Relaxed structures from a DFT study of an adatom of Ti on free-standing monolayer SnS (puckered)

They can include metastable forms and reference structures, such as a clean host or a free molecule. Learned potentials proposed many of the starting structures, and made any amorphous part.

A slab (S50Sn50Ti, charge +2, net moment 2 μB), relaxed in r2SCAN+rVV10:
101
Lattice="19.7938 0 0 0 21.7673 0 0 0 19" pbc="T T F"
Sn 0.062 4.432 7.635
Sn 15.778 4.434 7.623
Sn 0.025 8.75 7.641
Sn 15.812 8.754 7.643
Sn 7.92 4.322 7.687
Sn 4.006 4.384 7.699
Sn 11.837 4.374 7.701
Sn 3.977 8.678 7.689
Sn 7.929 8.716 7.686
Sn 11.865 8.681 7.692
Sn 0.013 13.036 7.68
Sn 3.964 13.026 7.709
Sn 7.918 12.989 7.749
Sn 11.877 13.036 7.712
Sn 15.823 13.04 7.681
Sn 7.913 17.344 7.721
Sn 0.012 17.351 7.698
Sn 3.982 17.369 7.731
Sn 11.846 17.366 7.732
Sn 15.823 17.364 7.707
Sn 7.92 21.734 7.718
Sn 11.845 21.747 7.723
Sn 0.065 21.757 7.736
Sn 3.993 21.759 7.718
Sn 15.778 0.009 7.804
S 17.827 20.04 8.045
S 13.857 2.67 8.149
S 17.801 2.684 8.061
S 1.944 6.927 8.142
S 13.886 6.937 8.144
S 17.815 7.034 8.063
S 1.988 11.293 8.149
S 17.814 11.304 8.109
S 2.001 19.992 8.131
S 5.934 2.613 8.168
S 9.903 2.611 8.168
S 1.994 2.687 8.164
S 5.966 6.986 8.156
S 9.887 6.973 8.159
S 5.899 11.248 8.174
S 9.938 11.268 8.179
S 13.849 11.296 8.152
S 5.948 15.608 8.182
S 9.871 15.596 8.17
S 17.813 15.637 8.15
S 1.975 15.652 8.181
S 13.867 15.662 8.185
S 5.935 20.015 8.173
S 9.897 20.009 8.177
S 13.833 19.992 8.156
S 7.922 4.773 10.228
S 15.933 4.85 10.205
S 19.691 4.836 10.215
S 3.994 4.868 10.244
S 15.851 9.15 10.195
S 7.928 9.151 10.242
S 19.779 9.152 10.193
S 0.003 13.442 10.229
S 15.834 13.445 10.229
S 7.916 0.423 10.26
S 0.146 0.483 10.29
S 3.955 0.457 10.26
S 11.878 0.461 10.264
S 11.864 4.845 10.25
S 3.902 9.055 10.251
S 11.931 9.066 10.252
S 7.911 13.393 10.293
S 3.951 13.456 10.258
S 11.889 13.47 10.26
S 3.964 17.818 10.266
S 7.913 17.812 10.26
S 11.852 17.792 10.261
S 19.778 17.84 10.261
S 15.864 17.859 10.272
S 15.647 0.37 10.379
Sn 17.815 3.093 10.521
Sn 17.828 19.428 10.49
Sn 17.815 6.83 10.606
Sn 5.967 2.161 10.705
Sn 9.863 2.161 10.707
Sn 2.093 2.287 10.704
Sn 13.749 2.279 10.686
Sn 6.01 6.539 10.699
Sn 9.844 6.527 10.7
Sn 2.158 6.721 10.677
Sn 13.698 6.705 10.678
Sn 5.943 10.846 10.707
Sn 1.972 10.885 10.682
Sn 9.907 10.85 10.713
Sn 13.866 10.887 10.685
Sn 17.815 10.929 10.652
Sn 1.991 15.172 10.711
Sn 5.946 15.175 10.718
Sn 9.888 15.188 10.709
Sn 13.848 15.181 10.716
Sn 17.816 15.163 10.684
Sn 5.952 19.548 10.709
Sn 9.885 19.531 10.712
Sn 2.029 19.607 10.67
Sn 13.805 19.607 10.702
Ti 17.829 0.385 11.377

A slab (S50Sn50Ti, net moment 2 μB), relaxed in r2SCAN+rVV10:
101
Lattice="19.7938 0 0 0 21.7673 0 0 0 19" pbc="T T F"
Sn 0.267 8.942 7.765
S 17.972 7.39 7.896
Sn 15.633 9.017 7.905
Sn 15.788 13.114 8.027
Sn 0.036 13.215 8.024
Sn 19.719 0.042 8.143
Sn 3.966 8.671 8.086
Sn 7.886 8.708 8.093
Sn 11.801 8.782 8.12
Sn 3.994 13.178 8.086
Sn 7.834 13.2 8.135
Sn 19.765 17.493 8.136
Sn 3.875 0.089 8.212
Sn 3.946 4.182 8.163
Sn 7.948 4.296 8.191
Sn 11.912 4.306 8.201
Sn 11.748 13.222 8.157
Sn 11.873 17.352 8.233
Sn 7.844 17.501 8.235
Sn 15.802 17.463 8.176
Sn 3.894 17.558 8.191
Sn 7.966 21.603 8.226
Sn 15.732 21.758 8.173
S 17.614 2.199 8.303
S 17.843 11.449 8.342
Sn 11.885 21.698 8.278
Sn 19.102 4.642 8.4
Sn 15.95 4.402 8.459
S 1.952 6.98 8.47
S 5.93 6.955 8.531
S 13.832 7.112 8.526
S 13.98 11.226 8.53
S 5.906 11.401 8.529
S 2.013 11.458 8.488
S 9.788 11.471 8.541
S 17.811 15.726 8.535
S 2.253 2.194 8.625
S 5.986 2.56 8.638
S 9.925 2.588 8.648
S 9.868 7.006 8.568
S 13.881 15.676 8.627
S 1.95 15.761 8.579
S 5.828 15.793 8.637
S 17.754 20.053 8.625
S 13.826 2.557 8.695
S 10.103 15.4 8.654
S 6.216 19.664 8.651
S 9.925 19.917 8.699
S 13.787 19.91 8.732
S 1.926 20.087 8.654
Sn 17.96 7.385 10.391
S -0.001 9.305 10.351
S 16.066 9.084 10.467
S 3.942 9.203 10.609
S 7.865 9.19 10.613
S 11.771 9.314 10.64
S 3.892 13.528 10.642
S 15.893 13.501 10.576
S 19.782 13.531 10.575
S 4.265 0.052 10.746
S 19.724 0.46 10.725
S 3.982 4.799 10.67
S 7.92 4.806 10.709
S 11.866 4.894 10.71
S 12.068 13.262 10.713
S 7.792 13.592 10.687
S 15.842 17.801 10.728
S 3.875 17.923 10.749
S 19.755 17.862 10.678
S 11.826 0.339 10.799
S 7.969 0.378 10.751
S 15.745 0.373 10.768
Sn 17.7 1.995 10.805
S 0.455 4.383 10.841
S 8.132 17.5 10.781
S 11.884 17.724 10.794
Sn 17.842 11.102 10.875
S 15.508 4.727 11.006
Sn 2.049 6.527 11.007
Sn 2.08 11.036 11.002
Sn 5.956 6.535 11.069
Sn 9.86 6.577 11.102
Sn 13.753 6.732 11.078
Sn 5.922 10.931 11.052
Sn 9.771 10.989 11.067
Sn 13.683 11.122 11.053
Sn 13.883 15.158 11.139
Sn 1.939 15.281 11.091
Sn 17.816 15.28 11.06
Sn 17.772 19.568 11.148
Sn 5.981 2.039 11.158
Sn 9.915 2.118 11.173
Sn 1.968 2.161 11.151
Sn 13.778 2.189 11.221
Ti 17.905 4.784 11.192
Sn 5.849 15.312 11.157
Sn 9.757 15.332 11.177
Sn 9.911 19.439 11.226
Sn 13.821 19.481 11.235
Sn 1.909 19.626 11.17
Sn 5.862 19.656 11.177

A slab (S50Sn50Ti, net moment 2 μB), relaxed in r2SCAN+rVV10:
101
Lattice="19.7938 0 0 0 21.7673 0 0 0 19" pbc="T T F"
Sn 15.554 8.92 7.771
S 17.641 7.371 7.896
Sn 0.195 8.994 7.905
Sn 0.042 13.091 8.026
Sn 15.793 13.195 8.028
Sn 15.905 0.024 8.144
Sn 11.864 8.648 8.094
Sn 7.945 8.689 8.094
Sn 4.03 8.761 8.118
Sn 7.997 13.177 8.133
Sn 11.834 13.16 8.088
Sn 15.859 17.472 8.136
Sn 11.956 0.072 8.213
Sn 11.884 4.164 8.17
Sn 3.918 4.29 8.197
Sn 7.881 4.278 8.191
Sn 4.082 13.2 8.154
Sn 3.96 17.327 8.228
Sn 0.029 17.441 8.173
Sn 7.99 17.482 8.23
Sn 11.939 17.537 8.19
Sn 7.866 21.585 8.223
Sn 0.098 21.736 8.17
S 18.007 2.184 8.305
S 17.78 11.427 8.342
Sn 3.944 21.678 8.272
Sn 16.514 4.62 8.411
Sn 19.675 4.383 8.462
S 9.898 6.934 8.536
S 13.877 6.953 8.478
S 1.997 7.09 8.526
S 1.846 11.201 8.529
S 6.042 11.449 8.539
S 9.925 11.378 8.53
S 13.814 11.44 8.494
S 17.813 15.704 8.534
S 13.579 2.176 8.633
S 9.844 2.541 8.64
S 5.904 2.57 8.646
S 5.963 6.987 8.569
S 1.95 15.654 8.623
S 13.882 15.74 8.58
S 10.003 15.775 8.635
S 9.615 19.646 8.647
S 17.869 20.034 8.622
S 2.001 2.546 8.693
S 5.727 15.376 8.65
S 2.042 19.89 8.725
S 5.906 19.9 8.692
S 13.905 20.068 8.654
Sn 17.662 7.361 10.39
S 15.828 9.286 10.358
S 19.556 9.061 10.467
S 7.965 9.17 10.615
S 11.887 9.182 10.616
S 4.059 9.292 10.638
S 11.936 13.511 10.644
S 15.842 13.511 10.578
S 19.732 13.48 10.574
S 11.563 0.031 10.746
S 7.859 0.358 10.749
S 15.903 0.438 10.728
S 7.908 4.785 10.711
S 11.845 4.777 10.678
S 3.963 4.876 10.708
S 3.761 13.239 10.71
S 8.039 13.572 10.685
S 15.87 17.843 10.678
S 19.783 17.781 10.723
S 11.956 17.904 10.747
S 4.002 0.321 10.792
S 0.087 0.354 10.764
Sn 17.926 1.976 10.806
S 7.697 17.481 10.775
S 3.947 17.705 10.789
S 15.373 4.358 10.859
Sn 17.78 11.08 10.876
S 0.322 4.706 11.013
Sn 13.779 6.503 11.015
Sn 13.749 11.015 11.007
Sn 9.871 6.514 11.074
Sn 5.969 6.557 11.103
Sn 2.076 6.714 11.078
Sn 9.907 10.912 11.053
Sn 6.058 10.969 11.066
Sn 2.145 11.1 11.051
Sn 1.948 15.137 11.135
Sn 13.891 15.263 11.093
Sn 17.809 15.26 11.059
Sn 17.853 19.548 11.146
Sn 9.847 2.018 11.159
Sn 5.914 2.098 11.17
Sn 13.864 2.134 11.159
Sn 2.054 2.171 11.219
Ti 17.717 4.763 11.193
Sn 6.074 15.311 11.172
Sn 9.981 15.295 11.156
Sn 5.919 19.42 11.22
Sn 2.011 19.461 11.229
Sn 9.968 19.635 11.173
Sn 13.923 19.606 11.17

A slab (S50Sn50Ti, net moment 2 μB), relaxed in r2SCAN+rVV10:
101
Lattice="19.7938 0 0 0 21.7673 0 0 0 19" pbc="T T F"
Sn 15.567 8.938 7.785
S 17.647 7.371 7.92
Sn 0.196 9.012 7.921
Sn 0.04 13.103 8.035
Sn 15.797 13.201 8.039
Sn 15.909 0.032 8.121
Sn 7.949 8.71 8.099
Sn 11.863 8.676 8.099
Sn 4.034 8.785 8.121
Sn 8.003 13.195 8.14
Sn 11.844 13.171 8.101
Sn 15.865 17.479 8.132
Sn 0.102 21.749 8.145
Sn 11.962 0.084 8.197
Sn 11.889 4.178 8.151
Sn 3.922 4.305 8.184
Sn 7.886 4.296 8.177
Sn 4.09 13.218 8.157
Sn 3.961 17.341 8.223
Sn 0.032 17.449 8.167
Sn 7.998 17.491 8.226
Sn 11.945 17.544 8.187
Sn 7.871 21.593 8.204
S 18.022 2.183 8.267
Sn 3.949 21.682 8.253
Sn 19.677 4.393 8.442
Sn 16.525 4.64 8.399
S 17.783 11.435 8.362
S 9.902 6.955 8.534
S 13.877 6.984 8.483
S 2.003 7.113 8.528
S 1.847 11.215 8.536
S 9.93 11.396 8.542
S 13.819 11.447 8.511
S 6.049 11.466 8.548
S 17.816 15.713 8.537
S 13.582 2.19 8.61
S 5.91 2.585 8.625
S 9.847 2.557 8.621
S 5.967 7.007 8.565
S 1.954 15.664 8.623
S 13.889 15.747 8.585
S 10.01 15.783 8.64
S 9.623 19.656 8.636
S 17.874 20.045 8.604
S 13.906 20.078 8.638
S 2.006 2.555 8.67
S 5.733 15.39 8.651
S 2.051 19.894 8.71
S 5.912 19.908 8.677
Sn 17.667 7.379 10.414
S 15.833 9.299 10.373
S 19.562 9.073 10.485
S 7.968 9.184 10.622
S 11.886 9.198 10.625
S 4.064 9.31 10.643
S 15.848 13.523 10.59
S 19.736 13.498 10.582
S 11.569 0.05 10.731
S 0.094 0.364 10.74
S 7.865 0.371 10.728
S 15.905 0.454 10.701
S 7.91 4.796 10.698
S 11.85 4.787 10.661
S 3.968 4.883 10.695
S 3.765 13.257 10.713
S 11.943 13.526 10.656
S 8.044 13.59 10.691
S 19.789 17.798 10.716
S 11.962 17.92 10.742
S 15.877 17.861 10.671
S 4.008 0.333 10.772
Sn 17.931 1.989 10.768
S 15.378 4.384 10.843
S 7.702 17.499 10.77
S 3.953 17.719 10.784
Sn 17.784 11.097 10.895
S 0.327 4.723 10.992
Sn 13.775 6.518 11.017
Sn 13.749 11.027 11.024
Sn 9.85 2.034 11.14
Sn 5.92 2.111 11.149
Sn 13.871 2.155 11.135
Sn 9.876 6.52 11.068
Sn 5.971 6.566 11.097
Sn 2.082 6.723 11.077
Sn 9.908 10.927 11.064
Sn 6.063 10.984 11.074
Sn 2.154 11.12 11.057
Sn 1.953 15.155 11.137
Sn 13.898 15.28 11.099
Sn 17.814 15.278 11.064
Sn 17.86 19.569 11.13
Sn 2.058 2.18 11.195
Ti 17.726 4.768 11.186
Sn 6.078 15.332 11.174
Sn 9.985 15.311 11.163
Sn 5.924 19.437 11.209
Sn 2.017 19.48 11.215
Sn 13.929 19.625 11.156
Sn 9.975 19.655 11.164

A slab (S50Sn50Ti), relaxed in r2SCAN+rVV10:
101
Lattice="19.7938 0 0 0 21.7673 0 0 0 19" pbc="T T F"
Sn 0.113 4.035 6.739
S 17.967 2.299 6.929
Sn 19.737 21.669 6.979
Sn 3.935 21.579 7.066
Sn 15.727 21.66 7.067
Sn 3.978 4.395 7.245
Sn 19.772 17.292 7.244
Sn 7.868 21.71 7.168
Sn 11.859 0.068 7.298
Sn 3.97 17.344 7.273
Sn 15.774 17.298 7.309
Sn 7.938 17.362 7.291
S 2.102 2.46 7.378
Sn 7.891 4.401 7.396
Sn 11.837 17.347 7.355
Sn 3.94 13.013 7.488
S 17.733 19.984 7.502
S 5.912 2.674 7.634
Sn 11.744 4.474 7.609
Sn 3.904 8.826 7.599
Sn 7.958 12.937 7.575
Sn 11.883 12.973 7.603
Sn 15.789 13.023 7.649
Sn 19.747 13.042 7.558
S 1.964 19.899 7.596
S 5.92 19.866 7.579
S 9.927 20.089 7.648
S 9.808 2.594 7.715
Sn 7.888 8.73 7.688
S 13.783 19.99 7.676
S 13.918 2.931 7.835
S 1.956 15.605 7.777
S 5.993 15.627 7.761
S 17.763 15.609 7.834
S 1.891 7.126 7.885
S 9.886 15.627 7.869
S 13.793 15.617 7.881
Sn 15.677 4.824 7.959
S 5.875 7.018 7.954
Sn 11.875 8.744 8.03
Sn 19.632 8.773 8.001
S 1.95 11.319 8.05
S 9.981 11.135 8.111
S 5.936 11.285 8.051
S 9.902 7.031 8.204
Sn 15.84 8.568 8.162
S 13.826 11.307 8.233
S 17.772 11.369 8.198
S 14.083 6.705 8.825
S 0.141 4.477 9.276
S 17.815 7.133 9.296
Sn 17.751 2.12 9.392
S 19.684 0.467 9.539
S 3.908 0.355 9.57
S 15.863 0.477 9.582
S 7.785 0.323 9.667
S 19.753 17.884 9.733
S 11.904 0.514 9.819
S 3.852 4.705 9.803
S 3.957 17.824 9.787
S 7.942 17.944 9.793
S 15.809 17.889 9.8
S 11.84 17.934 9.861
Sn 1.938 2.156 9.963
S 7.803 4.699 9.959
S 3.981 13.626 9.973
Sn 5.876 2.043 10.148
S 11.608 4.438 10.146
Ti 17.799 4.876 10.149
S 7.927 13.508 10.053
S 0.002 13.614 10.054
S 11.818 13.587 10.094
S 15.797 13.634 10.142
Sn 2.002 19.573 10.127
Sn 5.952 19.679 10.145
Sn 17.789 19.657 10.079
S 3.905 9.132 10.157
S 7.84 9.113 10.234
Sn 13.823 19.631 10.212
Sn 9.868 19.721 10.206
Sn 9.895 2.237 10.281
Sn 13.866 2.29 10.298
Sn 1.835 6.332 10.287
Sn 5.963 15.33 10.318
Sn 2.007 15.375 10.34
Sn 5.831 6.421 10.429
Sn 9.84 15.32 10.419
Sn 13.793 15.358 10.441
Sn 17.812 15.387 10.4
S 11.864 9.167 10.514
S 0.066 9.412 10.458
S 15.761 9.524 10.512
Sn 5.881 10.853 10.595
Sn 2.071 11.042 10.623
Sn 9.826 6.283 10.663
Sn 9.821 10.848 10.682
Sn 13.696 11.116 10.806
Sn 17.864 11.204 10.761
Sn 14.889 5.482 10.965
Sn 17.108 7.332 11.878
S 18.263 4.928 12.261

A slab (S50Sn50Ti, net moment 4 μB), relaxed in r2SCAN+rVV10:
101
Lattice="19.7938 0 0 0 21.7673 0 0 0 19" pbc="T T F"
Ti 0.004 19.929 7.48
Sn 19.791 0.73 8.387
Sn 3.965 21.714 8.421
Sn 15.834 21.711 8.42
Sn 4.017 4.415 8.492
Sn 7.934 4.365 8.5
Sn 11.865 4.365 8.499
Sn 15.777 4.422 8.495
Sn -0.001 4.519 8.514
Sn 0 8.742 8.55
Sn 3.965 8.722 8.54
Sn 7.921 8.719 8.542
Sn 11.872 8.722 8.542
Sn 15.829 8.725 8.541
Sn 0.001 13.039 8.548
Sn 3.971 13.058 8.54
Sn 15.825 13.06 8.54
Sn 7.918 17.352 8.516
Sn 11.877 17.351 8.516
Sn 3.956 17.477 8.516
Sn 15.842 17.476 8.515
Sn 7.925 21.749 8.471
Sn 11.873 21.749 8.471
Sn 7.92 13.06 8.558
Sn 11.873 13.06 8.558
Sn 0.002 17.305 8.655
S 2.107 19.88 8.82
S 17.693 19.878 8.819
S 5.945 2.648 8.901
S 9.899 2.617 8.914
S 13.852 2.649 8.9
S 1.934 2.66 8.879
S 17.858 2.66 8.879
S 5.945 20.008 8.907
S 9.899 20.03 8.915
S 13.851 20.008 8.906
S 1.975 6.992 8.97
S 5.927 6.964 8.956
S 9.898 6.99 8.969
S 13.865 6.967 8.957
S 17.819 6.993 8.971
S 1.983 11.32 8.983
S 5.928 11.325 8.983
S 9.896 11.297 8.977
S 13.867 11.326 8.983
S 17.813 11.32 8.983
S 5.964 15.637 8.975
S 9.898 15.63 8.987
S 13.832 15.636 8.974
S 1.977 15.687 8.95
S 17.82 15.687 8.95
S 0 0.427 11.001
S 3.933 0.438 10.952
S 7.907 0.444 10.995
S 11.89 0.443 10.995
S 15.862 0.435 10.951
S 3.95 4.778 11.028
S 7.924 4.786 11.038
S 11.872 4.785 11.038
S 15.842 4.784 11.031
S 7.927 17.86 11.037
S 11.87 17.86 11.037
S -0.001 4.808 11.056
S 0.001 9.15 11.084
S 3.956 9.139 11.073
S 7.902 9.135 11.074
S 11.891 9.138 11.074
S 15.839 9.141 11.073
S 0.001 13.51 11.072
S 3.954 13.514 11.067
S 7.929 13.458 11.094
S 11.866 13.457 11.094
S 15.842 13.514 11.067
S 3.987 17.822 11.066
S 15.81 17.822 11.063
S 0.002 17.86 11.135
Sn 5.918 2.163 11.425
Sn 9.898 2.163 11.442
Sn 13.88 2.161 11.423
Sn 17.823 2.154 11.45
Sn 1.99 19.616 11.403
Sn 17.809 19.617 11.402
Sn 1.971 2.154 11.45
Sn 1.99 6.528 11.5
Sn 5.942 6.509 11.486
Sn 9.899 6.518 11.494
Sn 13.849 6.514 11.487
Sn 17.802 6.532 11.501
Sn 1.985 10.88 11.514
Sn 5.939 10.873 11.514
Sn 9.895 10.882 11.506
Sn 13.855 10.876 11.514
Sn 17.81 10.881 11.514
Sn 1.989 15.242 11.501
Sn 5.947 15.243 11.496
Sn 9.898 15.191 11.52
Sn 13.848 15.242 11.495
Sn 17.808 15.243 11.501
Sn 5.945 19.581 11.452
Sn 9.899 19.596 11.451
Sn 13.854 19.581 11.451

A slab (S50Sn50Ti), relaxed in r2SCAN+rVV10:
101
Lattice="19.7938 0 0 0 21.7673 0 0 0 19" pbc="T T F"
Sn 0.108 4.025 6.738
S 17.961 2.29 6.938
Sn 19.734 21.663 6.981
Sn 3.932 21.573 7.065
Sn 15.724 21.656 7.071
Sn 3.975 4.387 7.243
Sn 19.767 17.289 7.238
Sn 7.866 21.706 7.169
Sn 11.856 0.065 7.302
Sn 3.966 17.339 7.266
Sn 15.77 17.295 7.305
Sn 7.935 17.36 7.286
S 2.098 2.452 7.379
Sn 7.888 4.392 7.393
Sn 11.833 17.345 7.352
Sn 3.931 13.009 7.473
Sn 19.74 13.035 7.544
S 17.729 19.978 7.504
S 5.909 2.665 7.634
Sn 11.743 4.471 7.611
Sn 3.897 8.818 7.588
Sn 7.949 12.935 7.565
Sn 11.879 12.974 7.594
Sn 15.786 13.019 7.638
S 1.962 19.891 7.595
S 5.917 19.861 7.576
S 9.924 20.085 7.649
S 9.805 2.587 7.717
Sn 7.877 8.723 7.678
S 13.779 19.986 7.679
S 13.913 2.922 7.837
S 1.951 15.6 7.768
S 5.992 15.619 7.75
S 17.759 15.605 7.826
S 5.869 7.011 7.947
S 1.886 7.117 7.875
S 9.882 15.625 7.862
S 13.789 15.612 7.875
Sn 15.676 4.815 7.96
Sn 11.849 8.766 8.017
Sn 19.623 8.76 7.991
S 1.944 11.313 8.035
S 5.928 11.283 8.036
S 9.98 11.128 8.101
S 9.893 7.032 8.194
Sn 15.826 8.552 8.152
S 13.821 11.307 8.222
S 17.766 11.362 8.183
S 14.077 6.691 8.823
S 0.14 4.474 9.275
S 17.807 7.125 9.287
Sn 17.75 2.112 9.402
S 19.683 0.457 9.543
S 3.904 0.347 9.569
S 15.861 0.469 9.588
S 7.781 0.314 9.669
S 19.75 17.876 9.728
S 11.899 0.509 9.824
S 3.85 4.7 9.8
S 3.956 17.812 9.781
S 7.939 17.937 9.789
S 15.805 17.88 9.798
S 11.837 17.925 9.859
Sn 1.937 2.148 9.963
S 7.799 4.696 9.956
S 7.923 13.499 10.042
S 3.975 13.62 9.959
S 19.79 13.605 10.041
Sn 5.872 2.036 10.147
S 11.601 4.437 10.147
S 3.898 9.127 10.145
S 11.812 13.582 10.086
S 15.794 13.627 10.132
Sn 2.001 19.561 10.125
Sn 17.786 19.648 10.079
Sn 5.948 19.672 10.142
Ti 17.801 4.871 10.151
S 7.832 9.113 10.224
Sn 13.82 19.623 10.213
Sn 9.864 19.713 10.205
Sn 9.891 2.235 10.282
Sn 13.865 2.281 10.301
Sn 1.835 6.33 10.281
Sn 5.957 15.323 10.307
Sn 2 15.367 10.33
Sn 5.827 6.416 10.423
S 0.061 9.403 10.445
Sn 9.835 15.314 10.411
Sn 13.791 15.351 10.434
Sn 17.809 15.378 10.393
S 11.858 9.168 10.505
S 15.753 9.517 10.5
Sn 5.873 10.851 10.581
Sn 2.063 11.036 10.608
Sn 9.82 6.286 10.655
Sn 9.813 10.847 10.675
Sn 17.857 11.194 10.747
Sn 13.692 11.114 10.795
Sn 14.887 5.476 10.963
Sn 17.106 7.332 11.872
S 18.272 4.937 12.262

A slab (S50Sn50Ti, charge +1, net moment 1 μB), relaxed in r2SCAN+rVV10:
101
Lattice="19.7938 0 0 0 21.7673 0 0 0 19" pbc="T T F"
Sn 0.1 8.888 7.317
Sn 15.635 8.751 7.417
Sn 0.027 13.118 7.378
Sn 15.789 13.117 7.422
Sn 0.03 17.397 7.405
Sn 0.031 21.675 7.416
Sn 0.013 4.237 7.452
Sn 4.015 4.347 7.521
Sn 4 8.676 7.504
Sn 4.019 13.044 7.47
Sn 7.929 13.017 7.511
Sn 11.831 13.029 7.515
Sn 3.998 17.404 7.475
Sn 7.932 17.355 7.548
Sn 11.849 17.4 7.536
Sn 15.808 17.404 7.451
Sn 4.004 21.714 7.517
Sn 15.758 21.702 7.482
Sn 7.942 0.001 7.589
S 17.898 2.34 7.555
Sn 8.009 4.32 7.648
S 17.817 7.228 7.575
Sn 7.969 8.647 7.601
Sn 11.871 0.02 7.65
Sn 11.949 8.566 7.726
Sn 12.042 4.377 7.799
S 17.806 11.396 7.785
S 17.816 15.671 7.839
S 2.005 2.577 7.876
Sn 16.08 4.427 7.908
S 1.94 6.998 7.858
S 1.986 11.327 7.888
S 5.948 15.621 7.947
S 2.012 15.663 7.864
S 13.827 15.659 7.928
S 2.044 19.952 7.923
S 17.793 19.996 7.861
S 5.968 2.622 8.02
S 5.949 6.937 8.011
S 5.953 11.281 7.958
S 9.889 11.279 7.989
S 13.848 11.335 7.97
S 9.909 15.609 7.995
S 5.983 19.994 7.977
S 9.911 20.028 8.005
S 13.81 19.959 7.993
S 9.979 2.618 8.139
S 9.938 6.923 8.162
S 14.033 2.73 8.302
S 13.961 6.869 8.337
S 19.706 9.209 9.913
S 0.004 13.527 9.913
S 0.015 17.803 9.94
S 0.022 0.338 9.988
S 3.943 0.409 10.047
Sn 17.798 1.94 10.027
S 19.731 4.751 10.002
S 3.92 9.154 10.041
S 15.923 9.283 9.964
S 3.928 13.458 10.012
S 15.867 13.531 9.961
S 3.982 17.783 10.022
S 15.851 17.791 9.992
S 15.868 0.303 10.051
S 7.899 0.395 10.133
S 3.884 4.81 10.053
Sn 17.721 7.408 10.056
S 7.891 9.13 10.123
S 11.913 13.446 10.071
S 7.901 13.471 10.051
S 7.931 17.79 10.082
S 11.866 17.796 10.085
S 11.88 0.354 10.187
S 7.893 4.767 10.189
S 11.854 9.255 10.202
Sn 17.823 11.176 10.333
Sn 1.974 2.163 10.418
S 11.869 4.778 10.361
Sn 1.931 6.581 10.385
Sn 2.055 10.996 10.416
Sn 1.985 15.263 10.402
Sn 17.84 15.304 10.384
Sn 2.004 19.521 10.447
Sn 17.829 19.538 10.407
Sn 5.926 2.128 10.543
Sn 5.905 6.503 10.545
Sn 5.932 10.869 10.499
Sn 9.817 10.917 10.542
Sn 13.713 11.096 10.507
Sn 5.926 15.21 10.482
Sn 9.87 15.196 10.521
Sn 13.871 15.258 10.457
Sn 5.955 19.531 10.505
Sn 13.85 19.508 10.513
Sn 9.906 19.565 10.537
Sn 9.913 2.089 10.644
Ti 17.36 4.664 10.619
Sn 9.85 6.476 10.698
Sn 13.914 2.109 10.763
Sn 13.719 6.591 10.942
S 15.398 4.721 11.683

A slab (S50Sn50Ti, charge +1, net moment 3 μB), relaxed in r2SCAN+rVV10:
101
Lattice="19.7938 0 0 0 21.7673 0 0 0 19" pbc="T T F"
Sn 0.029 4.4 7.637
Sn 15.807 4.4 7.637
Sn 0.025 8.742 7.587
Sn 3.973 8.691 7.623
Sn 7.918 8.709 7.615
Sn 11.864 8.69 7.623
Sn 15.812 8.743 7.587
Sn 3.959 13.038 7.61
Sn 7.918 13.018 7.626
Sn 11.877 13.037 7.61
Sn 0.009 13.056 7.604
Sn 15.827 13.056 7.604
Sn 7.918 17.332 7.606
Sn 0.011 17.401 7.645
Sn 3.985 17.376 7.633
Sn 11.85 17.375 7.632
Sn 15.825 17.4 7.644
Sn 7.918 4.336 7.655
Sn 3.968 4.364 7.682
Sn 11.869 4.365 7.683
Sn 3.987 21.75 7.676
Sn 11.848 21.749 7.676
Sn 7.918 21.756 7.671
Sn 0.052 -0.001 7.796
Sn 15.784 21.765 7.795
S 17.815 7.031 8.023
S 17.815 11.32 8.028
S 5.959 15.591 8.045
S 9.876 15.591 8.044
S 17.815 20.018 8.013
S 5.93 2.622 8.125
S 9.906 2.622 8.125
S 1.959 6.951 8.087
S 5.951 6.977 8.085
S 9.885 6.977 8.085
S 13.878 6.951 8.088
S 1.976 11.309 8.058
S 5.904 11.28 8.064
S 9.932 11.28 8.064
S 13.86 11.309 8.058
S 1.971 15.672 8.079
S 13.865 15.671 8.078
S 17.815 15.674 8.074
S 2.023 19.98 8.087
S 5.948 20.02 8.096
S 9.888 20.019 8.095
S 13.812 19.978 8.087
S 1.967 2.653 8.151
S 13.869 2.653 8.151
S 17.815 2.686 8.189
S 15.847 9.171 10.127
S 19.784 9.172 10.127
S 0.001 13.471 10.144
S 15.835 13.472 10.143
S 7.918 17.783 10.143
S 3.978 0.434 10.219
S 7.918 0.43 10.211
S 11.858 0.433 10.219
S 7.918 4.795 10.187
S 3.978 4.858 10.214
S 11.859 4.858 10.215
S 15.906 4.892 10.189
S 19.725 4.891 10.189
S 3.924 9.109 10.166
S 11.912 9.109 10.167
S 7.918 9.171 10.154
S 7.918 13.416 10.16
S 3.948 13.478 10.151
S 11.887 13.478 10.15
S 4.005 17.768 10.156
S 11.831 17.767 10.155
S 15.843 17.857 10.204
S 19.786 17.859 10.205
S 0.231 0.282 10.354
S 15.605 0.281 10.354
Sn 17.814 19.457 10.474
Sn 5.982 6.554 10.627
Sn 9.854 6.554 10.628
Sn 2.099 6.672 10.623
Sn 13.736 6.673 10.624
Sn 17.816 6.826 10.565
Sn 1.983 10.903 10.591
Sn 5.938 10.882 10.599
Sn 9.898 10.882 10.599
Sn 13.854 10.903 10.592
Sn 17.815 10.941 10.567
Sn 1.997 15.204 10.606
Sn 5.947 15.202 10.588
Sn 9.889 15.202 10.587
Sn 13.839 15.204 10.606
Sn 17.815 15.189 10.599
Sn 5.949 19.503 10.619
Sn 9.887 19.503 10.618
Sn 2.019 19.611 10.637
Sn 13.817 19.609 10.637
Sn 2.051 2.183 10.68
Sn 5.964 2.162 10.655
Sn 9.872 2.162 10.655
Sn 13.785 2.181 10.681
Sn 17.812 3.088 10.677
Ti 17.815 0.431 11.413
